Relaxed structures: P-3m1 MgCl2(0001) on Pm-3m CsHgF3(100)

9 cells of MgCl2(0001) on 5 of CsHgF3(100), with [1-100] along [011]; the film is strained by +3.3% and −0.6% in the plane and −0.7% along its normal. The learned potential PET-MAD placed the film on the substrate, for up to three pairs of terminations. DFT then relaxed up to 6 Å on each side of the interface, with the rest of the substrate held and the rest of the film rigid, and the same atoms of each slab alone.

The interface (72 Cl, 25 Cs, 75 F, 25 Hg and 36 Mg atoms), relaxed in r2SCAN+rVV10:
233
Lattice="4.5725 4.5725 0 -13.7176 9.145 0 0 0 57.6" pbc="T T F"
F -2.294 2.288 7.014
F 2.279 2.288 7.014
F -6.866 6.86 7.014
F -2.294 6.86 7.014
F -6.866 11.433 7.014
Cs -4.578 4.571 7.226
Cs -0.005 4.571 7.226
Cs 4.567 4.571 7.226
Cs -9.15 9.143 7.226
Cs -4.578 9.143 7.226
Hg -2.289 2.289 9.258
F -0.003 2.275 9.308
Hg 2.284 2.289 9.258
F -2.294 4.574 9.31
F 2.279 4.574 9.31
F -9.148 6.847 9.308
F -4.575 6.847 9.308
F -0.003 6.847 9.308
Hg -6.861 6.862 9.258
Hg -2.289 6.862 9.258
F -11.439 9.146 9.31
F -6.866 9.146 9.31
F -2.294 9.146 9.31
F -9.148 11.42 9.308
Hg -6.861 11.434 9.258
F -2.288 2.283 11.549
F 2.284 2.283 11.549
F -6.861 6.856 11.549
F -2.288 6.856 11.549
F -6.861 11.428 11.549
Cs -4.576 4.569 11.598
Cs -0.004 4.569 11.598
Cs 4.569 4.569 11.598
Cs -9.149 9.142 11.598
Cs -4.576 9.142 11.598
Hg -2.286 2.286 13.836
F 0 2.286 13.836
Hg 2.286 2.286 13.836
F -6.859 4.572 13.836
F -2.286 4.572 13.836
F 2.286 4.572 13.836
F -9.145 6.859 13.836
Hg -6.859 6.859 13.836
F -4.572 6.859 13.836
Hg -2.286 6.859 13.836
F 0 6.859 13.836
F -11.431 9.145 13.836
F -6.859 9.145 13.836
F -9.145 11.431 13.836
Hg -6.859 11.431 13.836
Cs 0 0 16.122
F -2.286 2.286 16.122
F 2.286 2.286 16.122
Cs -4.573 4.573 16.122
Cs 0 4.572 16.122
F -6.859 6.859 16.122
F -2.286 6.859 16.122
Cs -9.145 9.145 16.122
Cs -4.573 9.145 16.122
F -6.859 11.431 16.122
Hg -2.286 2.286 18.409
F 0 2.286 18.409
Hg 2.286 2.286 18.409
F -6.859 4.572 18.409
F -2.286 4.572 18.409
F 2.286 4.572 18.409
F -9.145 6.859 18.409
Hg -6.859 6.859 18.409
F -4.572 6.859 18.409
Hg -2.286 6.859 18.409
F 0 6.859 18.409
F -11.431 9.145 18.409
F -6.859 9.145 18.409
F -9.145 11.431 18.409
Hg -6.859 11.431 18.409
Cs 0 0 20.695
F -2.286 2.286 20.695
F 2.286 2.286 20.695
Cs -4.573 4.573 20.695
Cs 0 4.572 20.695
F -6.859 6.859 20.695
F -2.286 6.859 20.695
Cs -9.145 9.145 20.695
Cs -4.573 9.145 20.695
F -6.859 11.431 20.695
Hg -2.286 2.286 22.981
F 0 2.286 22.981
Hg 2.286 2.286 22.981
F -6.859 4.572 22.981
F -2.286 4.572 22.981
F 2.286 4.572 22.981
F -9.145 6.859 22.981
Hg -6.859 6.859 22.981
F -4.572 6.859 22.981
Hg -2.286 6.859 22.981
F 0 6.859 22.981
F -11.431 9.145 22.981
F -6.859 9.145 22.981
F -9.145 11.431 22.981
Hg -6.859 11.431 22.981
Cs 0.043 4.614 25.241
F -6.851 6.862 25.241
F -6.855 11.431 25.244
Cs -9.153 13.688 25.249
F 2.201 2.232 25.252
F -2.151 2.413 25.262
Cs -4.592 4.566 25.251
F -2.324 6.777 25.252
Cs -9.155 9.13 25.273
Cs -4.583 9.132 25.273
F 2.358 4.676 27.425
F 0.137 6.952 27.442
Hg -2.241 2.315 27.539
F -2.33 8.848 27.531
F -9.432 11.37 27.533
F 0.087 2.311 27.64
Hg 2.205 2.311 27.58
F -2.232 4.672 27.642
F -8.899 6.824 27.573
Hg -6.848 6.799 27.584
F -4.794 6.794 27.594
Hg -2.245 6.776 27.587
F -11.487 8.918 27.589
F -6.89 9.387 27.588
Hg -6.916 11.437 27.591
Cl -2.07 2.371 30.445
Cl -4.612 4.925 30.446
Cl -13.233 8.971 30.447
Cl 1.496 3.384 30.457
Cl -1.053 5.937 30.455
Cl -7.156 7.456 30.531
Cl -3.6 8.477 30.482
Cl -9.678 9.984 30.477
Cl -6.127 11 30.525
Mg -0.012 1.845 31.801
Mg -2.591 4.43 31.797
Mg 0.97 5.413 31.818
Mg -5.093 6.945 31.833
Mg -1.552 7.981 31.806
Mg -11.208 8.489 31.829
Mg -10.174 12.028 31.805
Mg -8.664 5.912 31.878
Mg -7.672 9.496 31.873
Cl -0.55 3.888 33.142
Cl -4.084 2.882 33.155
Cl 3.013 4.924 33.152
Cl -6.615 5.417 33.2
Cl -3.062 6.44 33.18
Cl -9.184 7.965 33.21
Cl -5.621 8.972 33.21
Cl -11.715 10.519 33.178
Cl -8.166 11.541 33.198
Cl -2.024 2.408 36.263
Cl 1.532 3.425 36.263
Cl -4.564 4.949 36.263
Cl -1.008 5.965 36.263
Cl -7.105 7.489 36.263
Cl -3.548 8.505 36.263
Cl -13.201 9.013 36.263
Cl -9.645 10.029 36.263
Cl -6.088 11.045 36.263
Mg 0.01 1.902 37.612
Mg -2.531 4.442 37.612
Mg 1.026 5.458 37.612
Mg -8.627 5.966 37.612
Mg -5.071 6.982 37.612
Mg -1.515 7.998 37.612
Mg -11.168 8.506 37.612
Mg -7.611 9.522 37.612
Mg -10.152 12.063 37.612
Cl -4.054 2.919 38.96
Cl -0.498 3.935 38.96
Cl 3.059 4.951 38.96
Cl -6.595 5.459 38.96
Cl -3.038 6.475 38.96
Cl -9.135 7.999 38.96
Cl -5.578 9.015 38.96
Cl -11.675 10.54 38.96
Cl -8.119 11.556 38.96
Cl -2.024 2.408 42.066
Cl 1.532 3.425 42.066
Cl -4.564 4.949 42.066
Cl -1.008 5.965 42.066
Cl -7.105 7.489 42.066
Cl -3.548 8.505 42.066
Cl -13.201 9.013 42.066
Cl -9.645 10.029 42.066
Cl -6.088 11.045 42.066
Mg 0.01 1.902 43.416
Mg -2.531 4.442 43.416
Mg 1.026 5.458 43.416
Mg -8.627 5.966 43.416
Mg -5.071 6.982 43.416
Mg -1.515 7.998 43.416
Mg -11.168 8.506 43.416
Mg -7.611 9.522 43.416
Mg -10.152 12.063 43.416
Cl -4.054 2.919 44.763
Cl -0.498 3.935 44.763
Cl 3.059 4.951 44.763
Cl -6.595 5.459 44.763
Cl -3.038 6.475 44.763
Cl -9.135 7.999 44.763
Cl -5.578 9.015 44.763
Cl -11.675 10.54 44.763
Cl -8.119 11.556 44.763
Cl -2.002 2.434 47.849
Cl 1.555 3.45 47.849
Cl -4.542 4.974 47.849
Cl -0.986 5.99 47.849
Cl -7.082 7.514 47.849
Cl -3.526 8.53 47.849
Cl -13.179 9.038 47.849
Cl -9.623 10.055 47.849
Cl -6.066 11.071 47.849
Mg 0.03 1.927 49.196
Mg -2.51 4.467 49.196
Mg 1.046 5.483 49.196
Mg -8.607 5.991 49.196
Mg -5.051 7.007 49.196
Mg -1.494 8.023 49.196
Mg -11.147 8.532 49.196
Mg -7.591 9.548 49.196
Mg -10.131 12.088 49.196
Cl -4.031 2.945 50.556
Cl -0.474 3.961 50.556
Cl 3.082 4.977 50.556
Cl -6.571 5.485 50.556
Cl -3.015 6.501 50.556
Cl -9.111 8.026 50.556
Cl -5.555 9.042 50.556
Cl -11.652 10.566 50.556
Cl -8.095 11.582 50.556

The strained slab of P-3m1 MgCl2(0001) alone (72 Cl and 36 Mg atoms), relaxed in r2SCAN+rVV10:
108
Lattice="4.5725 4.5725 0 -13.7176 9.145 0 0 0 33.6" pbc="T T F"
Cl -2.036 2.374 6.762
Cl 1.52 3.391 6.762
Cl -4.577 4.915 6.762
Cl -1.02 5.931 6.762
Cl -7.117 7.455 6.762
Cl -3.56 8.471 6.762
Cl -13.213 8.979 6.762
Cl -9.657 9.995 6.762
Cl -6.101 11.011 6.762
Mg -0.003 1.869 8.123
Mg -2.544 4.409 8.123
Mg 1.013 5.425 8.123
Mg -8.64 5.933 8.123
Mg -5.084 6.949 8.123
Mg -1.528 7.965 8.123
Mg -11.181 8.473 8.123
Mg -7.624 9.489 8.123
Mg -10.165 12.03 8.123
Cl -4.065 2.885 9.467
Cl -0.508 3.901 9.467
Cl 3.048 4.917 9.467
Cl -6.605 5.426 9.467
Cl -3.049 6.442 9.467
Cl -9.145 7.966 9.467
Cl -5.589 8.982 9.467
Cl -11.686 10.506 9.467
Cl -8.129 11.522 9.467
Cl -2.007 2.402 12.545
Cl 1.549 3.418 12.545
Cl -4.548 4.943 12.545
Cl -0.991 5.959 12.545
Cl -7.088 7.483 12.545
Cl -3.531 8.499 12.545
Cl -13.185 9.007 12.545
Cl -9.628 10.023 12.545
Cl -6.072 11.039 12.545
Mg 0.026 1.895 13.895
Mg -2.514 4.436 13.895
Mg 1.042 5.452 13.895
Mg -8.611 5.96 13.895
Mg -5.054 6.976 13.895
Mg -1.498 7.992 13.895
Mg -11.151 8.5 13.895
Mg -7.595 9.516 13.895
Mg -10.135 12.057 13.895
Cl -4.038 2.913 15.242
Cl -0.481 3.929 15.242
Cl 3.075 4.945 15.242
Cl -6.578 5.453 15.242
Cl -3.021 6.469 15.242
Cl -9.118 7.993 15.242
Cl -5.562 9.009 15.242
Cl -11.658 10.533 15.242
Cl -8.102 11.55 15.242
Cl -2.007 2.402 18.348
Cl 1.549 3.418 18.348
Cl -4.548 4.943 18.348
Cl -0.991 5.959 18.348
Cl -7.088 7.483 18.348
Cl -3.531 8.499 18.348
Cl -13.185 9.007 18.348
Cl -9.628 10.023 18.348
Cl -6.072 11.039 18.348
Mg 0.026 1.895 19.698
Mg -2.514 4.436 19.698
Mg 1.042 5.452 19.698
Mg -8.611 5.96 19.698
Mg -5.054 6.976 19.698
Mg -1.498 7.992 19.698
Mg -11.151 8.5 19.698
Mg -7.595 9.516 19.698
Mg -10.135 12.057 19.698
Cl -4.038 2.913 21.045
Cl -0.481 3.929 21.045
Cl 3.075 4.945 21.045
Cl -6.578 5.453 21.045
Cl -3.021 6.469 21.045
Cl -9.118 7.993 21.045
Cl -5.562 9.009 21.045
Cl -11.658 10.533 21.045
Cl -8.102 11.55 21.045
Cl -1.985 2.428 24.131
Cl 1.572 3.444 24.131
Cl -4.525 4.968 24.131
Cl -0.969 5.984 24.131
Cl -7.066 7.508 24.131
Cl -3.509 8.524 24.131
Cl -13.162 9.032 24.131
Cl -9.606 10.049 24.131
Cl -6.049 11.065 24.131
Mg 0.047 1.921 25.479
Mg -2.494 4.461 25.479
Mg 1.063 5.477 25.479
Mg -8.59 5.985 25.479
Mg -5.034 7.001 25.479
Mg -1.477 8.017 25.479
Mg -11.131 8.525 25.479
Mg -7.574 9.541 25.479
Mg -10.114 12.082 25.479
Cl -4.014 2.939 26.838
Cl -0.458 3.955 26.838
Cl 3.099 4.971 26.838
Cl -6.554 5.479 26.838
Cl -2.998 6.495 26.838
Cl -9.095 8.02 26.838
Cl -5.538 9.036 26.838
Cl -11.635 10.56 26.838
Cl -8.079 11.576 26.838

The interface (72 Cl, 25 Cs, 75 F, 25 Hg and 36 Mg atoms), relaxed in r2SCAN+rVV10:
233
Lattice="4.5725 4.5725 0 -13.7176 9.145 0 0 0 57.6" pbc="T T F"
Hg -2.29 2.286 6.973
F -0.002 2.28 6.99
Hg 2.282 2.286 6.973
F -2.292 4.573 6.985
F 2.281 4.573 6.985
F -9.147 6.853 6.99
Hg -6.863 6.859 6.973
F -4.574 6.853 6.99
Hg -2.29 6.859 6.973
F -0.002 6.853 6.99
F -11.437 9.145 6.985
F -6.864 9.145 6.985
F -2.292 9.145 6.985
F -9.147 11.425 6.99
Hg -6.863 11.431 6.973
Cs -4.576 4.569 9.228
Cs -0.004 4.569 9.228
Cs 4.569 4.569 9.228
Cs -9.149 9.142 9.228
Cs -4.576 9.142 9.228
F -2.288 2.281 9.293
F -6.861 6.853 9.293
F -2.288 6.853 9.293
F -11.433 11.426 9.293
F -6.861 11.426 9.293
Hg -2.286 2.286 11.565
F 0 2.286 11.565
Hg 2.286 2.286 11.565
F -6.859 4.572 11.565
F -2.286 4.572 11.565
F 2.286 4.572 11.565
F -9.145 6.859 11.565
Hg -6.859 6.859 11.565
F -4.572 6.859 11.565
Hg -2.286 6.859 11.565
F 0 6.859 11.565
F -11.431 9.145 11.565
F -6.859 9.145 11.565
F -9.145 11.431 11.565
Hg -6.859 11.431 11.565
Cs 0 0 13.852
F -2.286 2.286 13.852
F 2.286 2.286 13.852
Cs -4.573 4.573 13.852
Cs 0 4.572 13.852
F -6.859 6.859 13.852
F -2.286 6.859 13.852
Cs -9.145 9.145 13.852
Cs -4.573 9.145 13.852
F -6.859 11.431 13.852
Hg -2.286 2.286 16.138
F 0 2.286 16.138
Hg 2.286 2.286 16.138
F -6.859 4.572 16.138
F -2.286 4.572 16.138
F 2.286 4.572 16.138
F -9.145 6.859 16.138
Hg -6.859 6.859 16.138
F -4.572 6.859 16.138
Hg -2.286 6.859 16.138
F 0 6.859 16.138
F -11.431 9.145 16.138
F -6.859 9.145 16.138
F -9.145 11.431 16.138
Hg -6.859 11.431 16.138
Cs 0 0 18.424
F -2.286 2.286 18.424
F 2.286 2.286 18.424
Cs -4.573 4.573 18.424
Cs 0 4.572 18.424
F -6.859 6.859 18.424
F -2.286 6.859 18.424
Cs -9.145 9.145 18.424
Cs -4.573 9.145 18.424
F -6.859 11.431 18.424
Hg -2.286 2.286 20.71
F 0 2.286 20.71
Hg 2.286 2.286 20.71
F -6.859 4.572 20.71
F -2.286 4.572 20.71
F 2.286 4.572 20.71
F -9.145 6.859 20.71
Hg -6.859 6.859 20.71
F -4.572 6.859 20.71
Hg -2.286 6.859 20.71
F 0 6.859 20.71
F -11.431 9.145 20.71
F -6.859 9.145 20.71
F -9.145 11.431 20.71
Hg -6.859 11.431 20.71
Cs 0 0.001 22.951
F -2.289 2.283 22.992
F 2.283 2.287 22.991
Cs -4.572 4.574 22.952
Cs 0.001 4.573 22.952
F -6.863 6.853 22.992
F -2.282 6.865 22.991
Cs -9.145 9.145 22.952
Cs -4.572 9.144 22.953
F -6.854 11.435 22.991
F 0 2.282 25.2
F -2.282 4.574 25.186
F 2.281 4.574 25.204
F -9.145 6.855 25.213
F -4.571 6.861 25.185
F 0 6.863 25.211
F -11.427 9.146 25.204
F -6.862 9.146 25.189
F -2.287 9.144 25.216
F -9.145 11.437 25.189
Hg -2.286 2.287 25.282
Hg 2.287 2.287 25.281
Hg -6.859 6.858 25.282
Hg -2.284 6.861 25.283
Hg -6.858 11.433 25.282
Cs -4.549 4.597 27.274
Cs -0.009 4.566 27.275
Cs 4.571 4.569 27.274
Cs -4.593 9.127 27.276
Cs -9.132 9.164 27.272
F -2.277 2.302 27.515
F -2.31 6.826 27.519
F -6.833 6.879 27.515
F -11.417 11.429 27.515
F -6.88 11.419 27.517
Cl 0.572 1.717 30.524
Cl -1.954 4.251 30.508
Cl 1.605 5.256 30.527
Cl -8.056 5.774 30.533
Cl -4.504 6.797 30.506
Cl -0.934 7.81 30.517
Cl -10.591 8.321 30.515
Cl -7.03 9.323 30.508
Cl -9.575 11.873 30.509
Mg -2.464 6.286 31.849
Mg -3.476 2.728 31.868
Mg 0.075 3.746 31.893
Mg 3.636 4.759 31.891
Mg -6.017 5.27 31.879
Mg -8.558 7.811 31.882
Mg -5.004 8.824 31.891
Mg -11.1 10.353 31.864
Mg -7.541 11.364 31.852
Cl -1.451 2.226 33.235
Cl 2.116 3.231 33.234
Cl -3.979 4.767 33.22
Cl -0.433 5.784 33.224
Cl -6.524 7.302 33.234
Cl -2.964 8.311 33.226
Cl -12.616 8.824 33.223
Cl -9.062 9.85 33.221
Cl -5.517 10.864 33.228
Cl 0.623 1.75 36.311
Cl -1.917 4.29 36.311
Cl 1.639 5.306 36.311
Cl -8.014 5.814 36.311
Cl -4.458 6.83 36.311
Cl -0.901 7.846 36.311
Cl -10.554 8.354 36.311
Cl -6.998 9.37 36.311
Cl -9.538 11.911 36.311
Mg -3.44 2.767 37.66
Mg 0.116 3.783 37.66
Mg 3.673 4.799 37.66
Mg -5.981 5.307 37.66
Mg -2.424 6.323 37.66
Mg -8.521 7.847 37.66
Mg -4.964 8.864 37.66
Mg -11.061 10.388 37.66
Mg -7.505 11.404 37.66
Cl -1.407 2.26 39.008
Cl 2.149 3.276 39.008
Cl -3.948 4.8 39.008
Cl -0.391 5.816 39.008
Cl -6.488 7.34 39.008
Cl -2.932 8.356 39.008
Cl -12.585 8.864 39.008
Cl -9.028 9.881 39.008
Cl -5.472 10.897 39.008
Cl 0.623 1.75 42.114
Cl -1.917 4.29 42.114
Cl 1.639 5.306 42.114
Cl -8.014 5.814 42.114
Cl -4.458 6.83 42.114
Cl -0.901 7.846 42.114
Cl -10.554 8.354 42.114
Cl -6.998 9.37 42.114
Cl -9.538 11.911 42.114
Mg -3.44 2.767 43.464
Mg 0.116 3.783 43.464
Mg 3.673 4.799 43.464
Mg -5.981 5.307 43.464
Mg -2.424 6.323 43.464
Mg -8.521 7.847 43.464
Mg -4.964 8.864 43.464
Mg -11.061 10.388 43.464
Mg -7.505 11.404 43.464
Cl -1.407 2.26 44.811
Cl 2.149 3.276 44.811
Cl -3.948 4.8 44.811
Cl -0.391 5.816 44.811
Cl -6.488 7.34 44.811
Cl -2.932 8.356 44.811
Cl -12.585 8.864 44.811
Cl -9.028 9.881 44.811
Cl -5.472 10.897 44.811
Cl 0.645 1.775 47.897
Cl -1.895 4.315 47.897
Cl 1.661 5.331 47.897
Cl -7.992 5.839 47.897
Cl -4.435 6.855 47.897
Cl -0.879 7.872 47.897
Cl -10.532 8.38 47.897
Cl -6.976 9.396 47.897
Cl -9.516 11.936 47.897
Mg -3.42 2.792 49.245
Mg 0.137 3.808 49.245
Mg 3.693 4.824 49.245
Mg -5.96 5.332 49.245
Mg -2.404 6.348 49.245
Mg -8.5 7.873 49.245
Mg -4.944 8.889 49.245
Mg -11.041 10.413 49.245
Mg -7.484 11.429 49.245
Cl -1.384 2.286 50.604
Cl 2.172 3.302 50.604
Cl -3.924 4.826 50.604
Cl -0.368 5.843 50.604
Cl -6.465 7.367 50.604
Cl -2.908 8.383 50.604
Cl -12.561 8.891 50.604
Cl -9.005 9.907 50.604
Cl -5.448 10.923 50.604
